Relaxed surfaces of Sc2PdS (Cmcm)

Miller indices refer to the conventional cell with roughly a = 3.7 Å, b = 20.9 Å, c = 3.9 Å. A slab's termination, or an adsorbate's site, needn't be the most stable one. Unless it was free, the lattice is the bulk crystal's, which may come from another functional.

A (010) slab (2 Pd, 2 S and 4 Sc atoms), relaxed in r2SCAN+rVV10:
8
Lattice="3.5864 0 0 0 3.7991 0 0 0 23.1179" pbc="T T F"
S 0 0.95 7.332
Sc 1.793 2.849 7.761
Sc 0 0.95 10.062
Pd 1.793 2.849 10.519
Pd 1.793 0.95 12.599
Sc 0 2.849 13.055
Sc 1.793 0.95 15.356
S 0 2.849 15.786
